Relaxed point defects in Sr2Ti3O8 (C2/m)

Each is one defect in a periodic cell, named by the atoms that it adds and removes. Nearby atoms may have rearranged, and its site needn't be the most stable one. Unless it was free, the lattice is the bulk crystal's, which may come from another functional.

Cu in place of one Sr atom (CuO40Sr9Ti15, charge +1, atomic moments summing to 1.8 μB), loosely relaxed in r2SCAN:
65
Lattice="-7.6231 -3.0688 4.8002 2.3367 -3.0688 9.6205 -5.861 9.2065 -0.0067" pbc="T T T"
O -1.33 1.344 0.525
O -5.486 2.997 1.913
O -5.524 6.108 2.227
Ti -6.829 4.698 2.365
O -8.028 6.113 2.42
Ti -6.688 7.585 2.39
O -2.168 3.054 2.519
O -2.251 -0.035 2.847
Sr -9.942 6.161 3.923
Sr -4.111 3.117 4.007
O -0.646 -1.419 4.241
O -6.342 4.44 4.238
O -6.286 -1.72 4.262
O -6.295 1.749 4.289
Ti -1.871 -0.037 4.703
Ti -7.647 3.136 4.769
O -3.132 4.906 5.333
O -3.212 -1.367 5.413
O -3.191 1.32 5.357
O -8.934 1.75 5.358
O -8.987 4.441 5.368
Sr -5.277 6.252 5.539
Sr -11.165 3.144 5.647
Sr -5.341 -0.027 5.688
O -7.292 -3.094 6.734
O -1.411 -0.025 6.718
O -7.193 3.182 6.72
O -7.287 6.169 7.007
O -7.285 -0.02 7.124
Ti -2.682 1.629 7.144
Ti -8.43 -1.511 7.221
Ti -2.602 -1.544 7.194
Ti -8.618 1.382 7.182
Ti -2.635 4.514 7.192
Ti -8.377 4.641 7.2
O -3.893 3.095 7.345
O -3.96 -3.06 7.561
O -3.906 0.055 7.712
O -9.754 3.013 7.679
O -3.945 6.249 7.658
Sr 0.031 0.032 8.793
Sr -5.848 3 8.83
Cu -4.879 -3.076 9.12
O -8.239 -1.757 9.07
O -2.166 -1.319 9.073
O -2.17 1.374 9.089
O -8.062 1.7 9.105
O -8.036 4.396 9.062
Ti -3.401 0.059 9.6
Ti -9.311 3.005 9.577
Ti -3.615 6.127 9.587
O -4.823 -1.516 10.039
O -10.722 4.575 10.022
O -4.881 1.208 10.14
O -4.86 4.798 10.089
Sr -7.018 -0.179 10.329
Sr -1.176 -3.067 10.398
O -9.029 3.144 11.509
O -9.044 0.014 11.767
O -3.116 -3.06 11.887
Ti -4.389 -4.515 12.107
Ti -4.318 -1.649 12.095
O -5.604 -3.046 12.217
O -5.713 -0.01 12.49
O -9.832 1.752 13.814

Cu in place of one Sr atom (CuO40Sr9Ti15, charge +3), loosely relaxed in r2SCAN:
65
Lattice="-7.6231 -3.0688 4.8002 2.3367 -3.0688 9.6205 -5.861 9.2065 -0.0067" pbc="T T T"
O -1.366 1.374 0.514
O -5.423 3.009 1.947
Ti -0.866 1.467 2.302
Ti -6.717 7.704 2.255
O -5.545 6.207 2.428
Ti -6.867 4.813 2.491
O -8.016 6.24 2.613
O -2.155 2.926 2.694
O -2.169 -0.069 2.855
Sr -10.016 6.093 3.953
Sr -4.182 3.141 4.086
O -6.363 -1.676 4.198
O -0.215 -0.761 4.248
O -6.398 1.691 4.245
O -6.416 4.427 4.303
Ti -7.75 3.061 4.76
Ti -2.093 -0.09 4.868
O -3.194 1.309 5.276
O -3.147 4.91 5.334
O -3.231 -1.426 5.449
O -8.948 1.639 5.398
O -9.078 4.372 5.406
Sr -5.336 6.364 5.466
Sr -5.411 -0.024 5.712
Sr -11.24 3.141 5.725
O -7.272 -3.084 6.587
O -1.416 0.101 6.65
O -7.201 3.166 6.697
O -7.421 6.159 6.992
Ti -2.679 4.445 7.116
O -7.305 -0.135 7.216
Ti -8.643 1.268 7.242
Ti -2.601 1.602 7.177
Ti -8.382 4.54 7.203
O -3.901 3.059 7.267
Ti -2.82 -1.701 7.43
O -4.014 6.33 7.6
O -3.901 0.111 7.734
O -9.738 2.941 7.679
O -4.016 -3.014 7.993
Sr 0.134 0.024 8.592
Sr -5.84 2.975 8.77
O -7.85 -2.358 9.035
O -2.106 1.433 9.032
O -2.09 -1.225 9.07
O -8.044 1.637 9.104
O -7.988 4.323 9.068
Ti -9.292 2.982 9.535
Ti -3.571 6.15 9.456
Ti -3.418 0.183 9.624
Cu -4.876 -3.023 9.696
O -4.749 -1.253 9.995
O -10.689 4.414 9.957
O -4.869 4.777 10.087
O -4.788 1.364 10.227
Sr -7.015 -0.276 10.258
Sr -1.21 -3.062 10.395
O -5.61 -3.005 11.506
O -9.021 3.173 11.508
O -9.037 0.027 11.69
O -3.132 -3.043 11.883
Ti -4.316 -4.582 11.957
Ti -4.244 -1.518 12.011
O -5.74 -0.006 12.472
O -9.905 1.743 13.772

Cu in place of one Sr atom (CuO40Sr9Ti15, atomic moments summing to 1 μB), loosely relaxed in r2SCAN:
65
Lattice="-7.6231 -3.0688 4.8002 2.3367 -3.0688 9.6205 -5.861 9.2065 -0.0067" pbc="T T T"
O -1.354 1.342 0.512
O -5.458 3.021 1.918
O -5.529 6.126 2.229
Ti -6.837 4.702 2.385
O -8.027 6.12 2.449
Ti -6.683 7.611 2.377
O -2.163 3.069 2.51
O -2.257 -0.013 2.849
Sr -9.961 6.128 3.948
Sr -4.103 3.105 4.005
O -0.641 -1.395 4.233
O -6.324 4.452 4.249
O -6.291 -1.75 4.265
O -6.278 1.764 4.297
Ti -1.862 -0.019 4.711
Ti -7.611 3.116 4.812
O -8.947 1.739 5.344
O -8.973 4.412 5.337
O -3.128 4.883 5.33
O -3.211 -1.347 5.373
O -3.199 1.321 5.363
Sr -5.231 6.298 5.513
Sr -11.166 3.133 5.635
Sr -5.353 -0.02 5.661
O -7.307 -3.081 6.727
O -1.419 -0.024 6.715
O -7.201 3.135 6.715
O -7.268 6.163 6.978
O -7.288 -0.018 7.105
Ti -2.638 -1.583 7.164
Ti -8.445 -1.5 7.215
Ti -8.601 1.41 7.184
Ti -2.689 1.604 7.16
Ti -2.627 4.501 7.19
Ti -8.43 4.681 7.183
O -3.894 3.082 7.347
O -3.91 -3.119 7.436
O -3.933 0.02 7.711
O -9.773 3.011 7.68
O -3.955 6.215 7.654
Sr -0.005 0.013 8.79
Sr -5.862 3.001 8.806
O -8.024 4.398 9.042
Cu -4.682 -3.009 9.143
O -8.248 -1.725 9.065
O -2.212 -1.352 9.06
O -2.192 1.347 9.095
O -8.064 1.711 9.097
Ti 2.237 -3.067 9.568
Ti -3.449 0.039 9.629
Ti -9.332 3.028 9.591
O -4.879 1.25 10.144
O -10.642 4.581 10.079
O -4.879 4.799 10.09
O -4.847 -1.476 10.164
Sr -7.01 -0.155 10.337
Sr -1.189 -3.067 10.419
O -9.005 3.098 11.519
O -9.042 -0.014 11.785
O -3.122 -3.061 11.928
Ti -4.384 -4.502 12.068
Ti -4.363 -1.624 12.084
O -5.607 -3.06 12.261
O -5.694 -0.006 12.495
O -9.851 1.729 13.822

Cu in place of one Sr atom (CuO40Sr9Ti15, charge +2, atomic moments summing to 1 μB), loosely relaxed in r2SCAN:
65
Lattice="-7.6231 -3.0688 4.8002 2.3367 -3.0688 9.6205 -5.861 9.2065 -0.0067" pbc="T T T"
O -1.348 1.369 0.52
O -5.459 3.055 1.937
Ti -6.701 7.691 2.259
O -5.54 6.205 2.408
Ti -6.873 4.766 2.478
O -8.001 6.236 2.606
O -2.143 2.95 2.669
O -2.165 -0.042 2.85
Sr -10.017 6.068 3.93
Sr -4.185 3.13 4.038
O -6.316 -1.729 4.212
O -0.201 -0.759 4.249
O -6.349 1.728 4.269
O -6.392 4.447 4.301
Ti -2.083 -0.051 4.839
Ti -7.716 3.085 4.809
O -3.192 1.321 5.282
O -3.148 4.871 5.317
O -3.208 -1.402 5.359
O -8.952 1.669 5.403
O -9.057 4.384 5.383
Sr -5.286 6.363 5.438
Sr -5.418 -0.03 5.712
Sr -11.227 3.137 5.717
O -7.261 -3.081 6.597
O -1.456 0.022 6.676
O -7.224 3.162 6.704
O -7.317 6.175 6.952
Ti -8.478 -1.579 7.095
Ti -2.637 4.457 7.096
O -7.302 -0.113 7.224
Ti -2.666 1.599 7.233
Ti -8.413 4.656 7.191
Ti -2.701 -1.623 7.333
Ti -8.637 1.333 7.255
O -3.897 3.058 7.296
O -3.913 -3.063 7.638
O -4.001 6.276 7.608
O -3.918 0.063 7.714
O -9.773 2.94 7.697
Sr 0.037 0.031 8.708
Sr -5.859 2.999 8.753
O -8.014 4.375 9.042
O -7.834 -2.347 9.055
O -2.142 -1.28 9.07
O -2.171 1.403 9.059
O -8.04 1.678 9.112
Cu -4.78 -3.04 9.331
Ti -3.53 6.129 9.459
Ti -9.316 3.017 9.578
Ti -3.504 0.109 9.686
O -4.781 -1.334 10.043
O -10.665 4.467 10.02
O -4.867 4.772 10.1
O -4.854 1.352 10.201
Sr -7.015 -0.242 10.265
Sr -1.2 -3.06 10.403
O -9.029 3.095 11.506
O -9.042 -0.016 11.704
O -3.152 -3.045 11.855
Ti -4.413 -4.518 11.98
O -5.624 -3.024 12.052
Ti -4.339 -1.594 12.065
O -5.739 0.035 12.485
O -9.894 1.713 13.784

In in place of one Ti atom (InO40Sr10Ti14, charge -1), loosely relaxed in r2SCAN:
65
Lattice="-7.6231 -3.0688 4.8002 2.3367 -3.0688 9.6205 -5.861 9.2065 -0.0067" pbc="T T T"
O -1.364 1.27 0.38
O -5.471 3.038 1.916
O -5.49 6.091 2.242
Ti -6.742 4.693 2.389
Ti -6.752 7.564 2.393
O -2.242 3.276 2.482
O -8.003 6.087 2.536
O -2.217 -0.176 2.91
Sr -4.094 3.075 3.997
Sr -9.96 6.165 3.971
O -6.285 4.405 4.245
O -6.314 -1.751 4.261
O -0.418 -1.389 4.273
O -6.295 1.744 4.257
Ti -1.727 -0.049 4.843
Ti -7.633 3.085 4.791
O -3.085 1.312 5.331
O -8.95 1.793 5.308
O -8.96 4.449 5.326
O -3.087 4.815 5.323
O -3.093 -1.361 5.379
Sr -5.282 -0.004 5.589
Sr -11.159 3.084 5.612
Sr -5.292 6.107 5.623
O -7.172 -3.25 6.681
O -7.228 3.165 6.712
O -1.362 -0.029 6.754
O -7.152 0.223 7.089
O -7.245 6.157 7.078
Ti -2.632 -1.645 7.228
In -8.498 -1.465 7.191
Ti -8.513 1.47 7.199
Ti -2.664 1.62 7.193
Ti -2.619 4.506 7.169
Ti -8.523 4.691 7.194
O -3.898 3.064 7.316
O -3.898 -3.048 7.381
O -3.934 0.025 7.686
O -9.799 3.193 7.682
O -3.924 6.085 7.662
Sr -5.868 -3.099 8.805
Sr -0.01 0.039 8.832
Sr -5.87 3.038 8.764
O -2.202 -1.326 9.092
O -2.21 1.354 9.067
O -8.091 1.774 9.083
O -8.045 4.423 9.078
O -8.019 -1.793 9.203
Ti -3.532 0.004 9.599
Ti -9.377 3.113 9.61
Ti -3.56 6.071 9.566
O -4.86 -1.344 10.147
O -4.855 1.33 10.14
O -4.871 4.741 10.132
O -10.74 4.415 10.178
Sr -1.185 -3.082 10.417
Sr -7.049 0.025 10.396
O -8.978 3.073 11.525
O -9.018 -0.02 11.825
O -3.162 -3.072 11.876
Ti -4.421 -4.491 12.036
Ti -4.405 -1.604 12.012
O -5.66 -3.064 12.185
O -5.696 -0.008 12.484
O -9.795 1.706 13.823

In in place of one Ti atom (InO40Sr10Ti14, charge +1), loosely relaxed in r2SCAN:
65
Lattice="-7.6231 -3.0688 4.8002 2.3367 -3.0688 9.6205 -5.861 9.2065 -0.0067" pbc="T T T"
O -5.461 3.058 1.951
In -1.027 1.492 2.27
O -5.455 6.118 2.374
Ti -6.678 7.558 2.381
Ti -6.743 4.694 2.516
O -2.174 3.196 2.596
O -7.959 6.115 2.667
O -2.247 -0.117 2.937
Sr -10.031 6.025 3.947
Sr -4.119 3.056 4.054
O -6.356 -1.804 4.251
O -0.369 -1.106 4.293
O -6.304 1.716 4.3
O -6.29 4.389 4.324
Ti -2.007 -0.284 4.862
Ti -7.647 3.03 4.858
O -3.02 1.257 5.263
O -3.11 4.832 5.307
O -3.212 -1.489 5.362
O -8.948 1.717 5.368
O -8.984 4.387 5.352
Sr -5.304 -0.067 5.584
Sr -11.202 3.058 5.627
Sr -5.303 6.214 5.552
O -7.193 -3.251 6.644
O -1.407 -0.075 6.716
O -7.249 3.119 6.744
Ti -2.737 4.465 7.126
O -7.244 6.156 7.058
O -7.06 0.3 7.184
Ti -2.619 1.581 7.194
O -3.927 2.983 7.223
Ti -8.46 4.715 7.177
Ti -8.669 1.579 7.3
O -3.872 -3.083 7.408
Ti -2.659 -1.642 7.378
O -3.97 6 7.623
O -3.929 -0.054 7.704
O -9.815 3.087 7.689
O -7.056 -0.796 8.198
Sr -5.798 -3.007 8.747
Sr -5.857 3.013 8.735
Sr -0.015 0.025 8.801
O -2.224 1.34 9.046
O -8.058 4.405 9.049
O -2.211 -1.348 9.14
O -8.092 1.771 9.128
Ti -3.574 6.018 9.509
Ti -3.594 0.055 9.669
Ti -9.373 3.136 9.671
O 0.908 -1.856 9.899
O -4.87 -1.312 10.204
O -4.847 1.369 10.203
O -10.721 4.456 10.167
O -4.882 4.687 10.187
Sr -1.22 -3.147 10.42
Sr -7.027 0.097 10.505
O -8.994 3.074 11.526
O -9.045 -0.064 11.797
O -3.163 -3.077 11.917
Ti -4.417 -4.468 12.031
Ti -4.402 -1.599 12.056
O -5.659 -3.053 12.19
O -5.678 0.009 12.537
O -9.865 1.633 13.794

In in place of one Ti atom (InO40Sr10Ti14, charge +3), loosely relaxed in r2SCAN:
65
Lattice="-7.6231 -3.0688 4.8002 2.3367 -3.0688 9.6205 -5.861 9.2065 -0.0067" pbc="T T T"
O -5.447 3.045 1.942
In -1.069 1.467 2.334
O -5.442 6.113 2.397
Ti -6.671 7.549 2.411
Ti -6.718 4.706 2.463
O -7.949 6.096 2.652
O -2.293 -0.144 2.932
Sr -10.043 6.04 3.868
Sr -4.123 2.963 4.034
O -6.4 -1.784 4.244
O -0.422 -1.143 4.286
O -6.336 1.663 4.293
O -6.291 4.34 4.317
Ti -7.559 3 4.749
Ti -2.085 -0.376 4.874
O -3.23 4.825 5.241
O -3.051 1.176 5.259
O -8.995 4.415 5.328
O -3.271 -1.587 5.436
O -8.967 1.673 5.421
Sr -11.229 3.063 5.613
Sr -5.441 6.193 5.615
Sr -5.417 -0.108 5.764
O -7.216 -3.257 6.659
O -1.418 -0.149 6.694
O -7.249 3.118 6.701
Ti -2.491 1.592 7.096
O -3.818 2.95 7.089
Ti -8.508 4.663 7.062
Ti -8.609 1.678 7.215
Ti -2.695 4.489 7.167
O -7.26 6.053 7.214
Ti -2.701 -1.693 7.443
O -3.858 -3.179 7.591
O -3.91 -0.141 7.741
O -9.543 0.185 7.725
O -6.888 0.675 7.656
O -9.816 3.12 7.675
O -4.055 5.89 7.667
O -6.903 -0.776 7.935
Sr -5.589 3.056 8.591
Sr -5.884 -2.956 8.765
Sr -0.01 0.009 8.752
O -2.185 1.355 8.976
O -7.921 3.959 9.142
O -2.175 -1.35 9.187
O -7.907 2.47 9.197
Ti -3.654 6.018 9.534
Ti -3.51 0.074 9.635
Ti -9.79 3.157 9.668
O 0.886 -1.842 9.951
O -4.893 -1.26 10.178
O -4.761 1.42 10.185
O -10.892 4.498 10.165
O -4.882 4.685 10.191
Sr -6.961 0.251 10.318
Sr -1.22 -3.251 10.365
O -9.165 3.077 11.491
O -8.963 -0.034 11.678
O -3.182 -3.091 11.832
Ti -4.428 -1.587 11.962
Ti -4.417 -4.429 12.086
O -5.666 -3.035 12.175
O -5.697 -0.003 12.493
O -9.864 1.622 13.765

In in place of one Ti atom (InO40Sr10Ti14, atomic moments summing to 0.8 μB), loosely relaxed in r2SCAN:
65
Lattice="-7.6231 -3.0688 4.8002 2.3367 -3.0688 9.6205 -5.861 9.2065 -0.0067" pbc="T T T"
O -1.368 1.262 0.356
O -5.475 3.068 1.923
O -5.485 6.127 2.307
Ti -6.74 7.584 2.311
Ti -6.752 4.699 2.432
O -2.228 3.239 2.528
O -7.979 6.126 2.586
O -2.231 -0.169 2.897
Sr -4.121 3.098 4.001
Sr -9.98 6.124 3.96
O -6.306 -1.752 4.251
O -0.351 -1.204 4.285
O -6.302 1.74 4.258
O -6.297 4.416 4.273
Ti -1.954 -0.056 4.838
Ti -7.65 3.084 4.808
O -3.123 1.319 5.296
O -8.944 1.762 5.332
O -8.965 4.426 5.327
O -3.092 4.829 5.316
O -3.132 -1.386 5.357
Sr -5.33 -0.007 5.625
Sr -11.165 3.088 5.636
Sr -5.277 6.165 5.598
O -7.16 -3.237 6.652
O -1.426 -0.022 6.745
O -7.217 3.156 6.71
O -7.217 6.171 7.075
In -8.5 -1.502 7.17
O -7.162 0.181 7.163
Ti -8.529 1.45 7.22
Ti -2.647 1.61 7.244
Ti -2.64 4.491 7.154
Ti -8.486 4.681 7.192
O -3.859 -3.054 7.347
Ti -2.602 -1.644 7.275
O -3.898 3.053 7.304
O -3.923 6.086 7.64
O -3.945 0.027 7.703
O -9.778 3.17 7.681
Sr -5.761 -3.089 8.756
Sr 0 0.036 8.808
Sr -5.864 3.033 8.75
O -2.209 -1.321 9.097
O -2.21 1.367 9.068
O -8.078 1.762 9.107
O -8.032 4.42 9.063
O -7.971 -1.958 9.197
Ti -3.528 6.111 9.522
Ti -3.576 0.014 9.628
Ti -9.357 3.095 9.606
O -4.859 -1.33 10.148
O -4.858 4.729 10.129
O -4.866 1.348 10.168
O -10.718 4.428 10.164
Sr -1.186 -3.082 10.403
Sr -7.04 -0.022 10.388
O -8.977 3.089 11.518
O -9.022 -0.036 11.797
O -3.154 -3.058 11.865
Ti -4.391 -4.484 11.998
Ti -4.405 -1.608 12.037
O -5.648 -3.057 12.177
O -5.699 0.008 12.489
O -9.808 1.692 13.805

In in place of one Ti atom (InO40Sr10Ti14, charge +2, atomic moments summing to 0.9 μB), loosely relaxed in r2SCAN:
65
Lattice="-7.6231 -3.0688 4.8002 2.3367 -3.0688 9.6205 -5.861 9.2065 -0.0067" pbc="T T T"
O -5.455 3.05 1.948
In -1.056 1.446 2.241
O -5.453 6.115 2.387
Ti -6.672 7.549 2.405
Ti -6.75 4.692 2.502
O -2.059 3.172 2.661
O -7.953 6.118 2.667
O -2.268 -0.121 2.933
Sr -10.022 6.025 3.949
Sr -4.104 3.056 4.037
O -6.362 -1.786 4.269
O -0.382 -1.099 4.29
O -6.317 1.702 4.296
O -6.296 4.371 4.325
Ti -7.637 3.039 4.83
Ti -2.039 -0.281 4.857
O -3.049 1.254 5.264
O -8.983 4.375 5.349
O -3.084 4.832 5.297
O -3.247 -1.476 5.366
O -8.953 1.692 5.377
Sr -5.304 6.203 5.544
Sr -5.33 -0.053 5.628
Sr -11.222 3.071 5.603
O -7.203 -3.228 6.663
O -1.419 -0.073 6.701
O -7.273 3.089 6.748
O -7.24 6.162 7.04
Ti -2.711 4.453 7.122
Ti -2.622 1.583 7.188
O -3.917 2.993 7.222
Ti -8.441 4.747 7.159
Ti -8.716 1.665 7.268
O -3.869 -3.083 7.401
Ti -2.672 -1.625 7.373
O -6.875 0.572 7.578
O -3.953 6.015 7.616
O -3.923 -0.055 7.702
O -9.861 3.063 7.694
O -6.909 -0.779 7.956
Sr -5.84 3.022 8.741
Sr -5.774 -3.043 8.754
Sr -0.017 0.025 8.767
O -2.225 1.342 9.039
O -8.076 4.396 9.024
O -2.208 -1.347 9.132
O -8.049 1.767 9.134
Ti -3.597 5.999 9.498
Ti -3.576 0.052 9.672
Ti -9.406 3.173 9.696
O 0.897 -1.858 9.87
O -4.867 -1.318 10.188
O -4.842 1.363 10.209
O -10.717 4.446 10.161
O -4.867 4.694 10.191
Sr -1.238 -3.163 10.406
Sr -7.003 0.048 10.471
O -8.983 3.087 11.523
O -9.031 -0.069 11.776
O -3.161 -3.082 11.921
Ti -4.389 -1.61 12.043
Ti -4.413 -4.471 12.075
O -5.656 -3.06 12.167
O -5.689 0.004 12.525
O -9.861 1.644 13.783

Ca in place of one Ti atom (CaO40Sr10Ti14, charge -2), loosely relaxed in r2SCAN:
65
Lattice="-7.6231 -3.0688 4.8002 2.3367 -3.0688 9.6205 -5.861 9.2065 -0.0067" pbc="T T T"
O -5.465 3.026 1.911
O -5.489 6.067 2.228
O -2.262 3.388 2.444
Ti -6.746 4.692 2.368
Ti -6.737 7.572 2.384
O -8.004 6.058 2.529
O -2.212 -0.24 2.94
Sr -4.085 3.076 3.972
Sr -9.96 6.179 3.963
O -6.272 4.412 4.233
O -6.332 -1.756 4.279
O -0.409 -1.431 4.281
O -6.289 1.759 4.265
Ti -1.684 -0.053 4.816
Ti -7.617 3.12 4.806
O -3.082 1.305 5.319
O -8.939 1.829 5.283
O -8.96 4.475 5.318
O -3.077 4.814 5.309
O -3.115 -1.37 5.405
Sr -5.283 0.014 5.596
Sr -11.154 3.094 5.617
Sr -5.297 6.087 5.649
O -7.167 -3.34 6.65
O -7.214 3.233 6.698
O -1.388 -0.036 6.79
O -7.129 0.363 7.111
O -7.258 6.179 7.084
Ti -2.654 -1.615 7.22
Ca -8.477 -1.438 7.181
Ti -8.527 1.515 7.195
Ti -2.625 1.595 7.171
Ti -2.649 4.494 7.184
Ti -8.528 4.72 7.203
O -3.891 3.05 7.307
O -3.909 -3.04 7.396
O -3.911 6.001 7.644
O -3.944 -0.001 7.695
O -9.811 3.247 7.691
Sr -5.878 2.994 8.737
Sr -5.871 -3.123 8.807
Sr -0.011 0.034 8.849
O -2.201 -1.329 9.122
O -2.21 1.353 9.071
O -8.108 1.806 9.109
O -8.041 4.44 9.077
O -7.983 -1.87 9.324
Ti -3.512 -0.012 9.605
Ti -9.39 3.122 9.619
Ti -3.613 6.06 9.57
O 0.94 -1.881 9.872
O -4.856 1.32 10.132
O -4.895 4.695 10.123
O -4.868 -1.356 10.151
O -10.766 4.421 10.202
Sr -1.184 -3.086 10.435
Sr -7.045 0.042 10.377
O -8.97 3.134 11.524
O -9.012 -0.054 11.806
O -3.16 -3.073 11.898
Ti -4.444 -1.581 12.024
Ti -4.382 -4.488 12.052
O -5.655 -3.057 12.207
O -5.695 -0.023 12.473
O -9.758 1.688 13.786

Ca in place of one Ti atom (CaO40Sr10Ti14), loosely relaxed in r2SCAN:
65
Lattice="-7.6231 -3.0688 4.8002 2.3367 -3.0688 9.6205 -5.861 9.2065 -0.0067" pbc="T T T"
O -5.458 3.041 1.959
Ca -1.04 1.559 2.395
O -5.469 6.108 2.398
Ti -6.717 7.594 2.357
Ti -6.725 4.702 2.503
O -2.346 3.361 2.55
O -7.972 6.061 2.636
O -2.296 -0.305 2.933
Sr -10.033 6.025 3.936
Sr -4.152 3.059 4.096
O -6.352 -1.801 4.258
O -0.352 -1.089 4.305
O -6.302 1.71 4.317
O -6.294 4.396 4.332
Ti -2.017 -0.322 4.834
Ti -7.648 3.058 4.852
O -2.969 1.251 5.209
O -8.991 4.397 5.347
O -3.104 4.85 5.297
O -3.232 -1.502 5.399
O -8.938 1.731 5.359
Sr -5.293 6.233 5.549
Sr -5.325 -0.068 5.633
Sr -11.222 3.081 5.649
O -7.194 -3.32 6.616
O -1.405 -0.091 6.719
O -7.233 3.173 6.726
O -7.164 0.257 7.138
Ti -2.744 4.465 7.148
O -7.239 6.168 7.063
Ti -2.58 1.557 7.187
O -3.914 2.961 7.197
Ti -8.459 4.695 7.19
Ti -8.729 1.567 7.285
O -3.857 -3.076 7.435
Ti -2.64 -1.647 7.389
O -3.953 5.988 7.605
O -3.912 -0.036 7.711
O -9.807 3.155 7.687
O -6.841 -0.706 8.214
Sr -5.812 -3.001 8.731
Sr -5.856 2.977 8.703
Sr -0.006 0.009 8.823
O -2.198 1.343 9.042
O -8.108 1.765 9.113
O -8.026 4.399 9.053
O -2.199 -1.346 9.159
Ti -3.622 6.063 9.541
Ti -3.583 0.036 9.672
Ti -9.38 3.134 9.67
O 0.901 -1.908 9.874
O -4.859 -1.321 10.206
O -4.824 1.367 10.193
O -10.716 4.475 10.164
O -4.9 4.653 10.158
Sr -1.218 -3.145 10.438
Sr -7.01 0.117 10.515
O -8.977 3.106 11.518
O -9.036 -0.083 11.769
O -3.163 -3.077 11.927
Ti -4.406 -4.474 12.032
Ti -4.404 -1.592 12.074
O -5.655 -3.057 12.204
O -5.675 -0.018 12.537
O -9.848 1.62 13.758

Ca in place of one Ti atom (CaO40Sr10Ti14, charge +2), loosely relaxed in r2SCAN:
65
Lattice="-7.6231 -3.0688 4.8002 2.3367 -3.0688 9.6205 -5.861 9.2065 -0.0067" pbc="T T T"
O -5.428 3.036 1.954
O -5.428 6.101 2.413
Ti -6.786 7.503 2.388
Ti -6.615 4.684 2.468
Ca -1.275 1.463 2.567
O -7.949 5.954 2.65
O -2.157 3.469 2.803
O -2.429 -0.517 2.941
Sr -10.031 6.117 3.853
Sr -4.132 2.932 4.144
O -6.497 -1.792 4.207
O -0.405 -1.169 4.3
O -6.248 4.331 4.331
O -6.308 1.65 4.351
Ti -2.038 -0.443 4.849
Ti -7.533 2.995 4.777
O -2.386 1.36 4.991
O -3.213 4.844 5.229
O -9.003 4.446 5.294
O -8.929 1.704 5.397
O -3.395 -1.469 5.483
Sr -11.227 3.075 5.607
Sr -5.431 6.172 5.646
Sr -5.598 -0.208 5.864
O -7.285 -3.319 6.651
O -1.426 -0.236 6.735
O -7.247 3.199 6.688
O -3.735 2.816 6.933
Ti -2.315 1.619 7.029
Ti -8.541 4.694 7.031
Ti -8.654 1.694 7.226
Ti -2.716 4.521 7.204
O -7.296 6.095 7.188
Ti -2.72 -1.665 7.438
O -3.898 -3.154 7.571
O -3.929 -0.088 7.732
O -9.819 3.209 7.671
O -4.205 5.548 7.717
O -6.95 0.715 7.753
O -6.907 -0.744 7.969
Sr -5.531 3.059 8.472
Sr -5.918 -2.94 8.75
Sr 0.022 -0.027 8.803
O -2.115 1.348 8.943
O -7.923 3.988 9.142
O -2.203 -1.348 9.195
O -7.899 2.506 9.186
Ti -3.485 0.119 9.577
Ti -3.716 6.016 9.626
Ti -9.795 3.179 9.658
O 0.842 -1.928 9.969
O -4.881 -1.248 10.165
O -4.701 1.447 10.155
O -10.901 4.524 10.183
O -4.93 4.596 10.195
Sr -1.23 -3.271 10.319
Sr -6.913 0.317 10.334
O -9.218 3.101 11.512
O -8.847 -0.006 11.77
O -3.14 -3.044 11.851
Ti -4.434 -1.504 11.941
Ti -4.369 -4.334 12.063
O -5.657 -3 12.173
O -5.65 -0.047 12.493
O -9.818 1.646 13.768

Ca in place of one Ti atom (CaO40Sr10Ti14, charge +4), loosely relaxed in r2SCAN:
65
Lattice="-7.6231 -3.0688 4.8002 2.3367 -3.0688 9.6205 -5.861 9.2065 -0.0067" pbc="T T T"
O -5.337 3.087 1.965
Ca -1.001 1.65 2.419
Ti -6.69 7.661 2.423
Ti -6.561 4.821 2.488
O -5.361 6.201 2.542
O -7.881 6.098 2.626
O -2.303 -0.266 2.878
Sr -10.013 5.964 3.803
O -6.366 -1.814 4.074
O -6.389 1.623 4.241
Sr -4.237 2.938 4.228
O -0.387 -0.997 4.271
O -6.35 4.327 4.34
Ti -7.633 2.987 4.703
Ti -2.162 -0.417 4.785
O -3.311 0.975 5.232
O -9.029 4.308 5.328
O -3.427 4.921 5.253
O -3.235 -1.709 5.415
O -8.895 1.501 5.547
Sr -5.474 6.281 5.563
Sr -5.474 -0.215 5.687
Sr -11.226 3.02 5.66
O -7.142 -3.123 6.641
O -1.468 -0.233 6.631
O -7.168 3.105 6.678
Ti -2.726 1.312 7.079
O -3.692 2.918 7.062
Ti -8.566 4.611 7.087
Ti -2.868 4.635 7.181
O -7.259 6.009 7.217
Ti -8.231 1.637 7.252
Ti -2.612 -1.763 7.39
O -7.027 0.311 7.525
O -3.859 -3.199 7.563
O -3.905 -0.041 7.711
O -9.72 3.051 7.659
O -4.204 5.734 7.701
O -9.434 0.391 8.544
Sr -5.467 3.222 8.544
Sr 0.094 0.027 8.612
Sr -5.835 -2.918 8.83
O -2.033 1.362 8.85
O -2.116 -1.321 9.128
O -7.857 3.999 9.102
O -7.776 2.53 9.204
O -8.75 -0.618 9.467
Ti 2.252 -3.075 9.622
Ti -9.782 3.024 9.579
Ti -3.349 0.109 9.702
O 0.96 -1.813 9.902
O -4.805 -1.126 10.11
O -10.759 4.487 10.058
O -4.498 1.572 10.171
O -4.787 4.725 10.217
Sr -1.13 -3.204 10.297
Sr -6.7 0.504 10.274
O -8.938 -0.345 10.855
O -9.184 3.006 11.434
O -3.098 -3.021 11.758
Ti -4.268 -4.379 11.916
Ti -4.418 -1.554 11.943
O -5.598 -3.033 11.976
O -5.726 -0.068 12.468
O -9.787 1.554 13.672
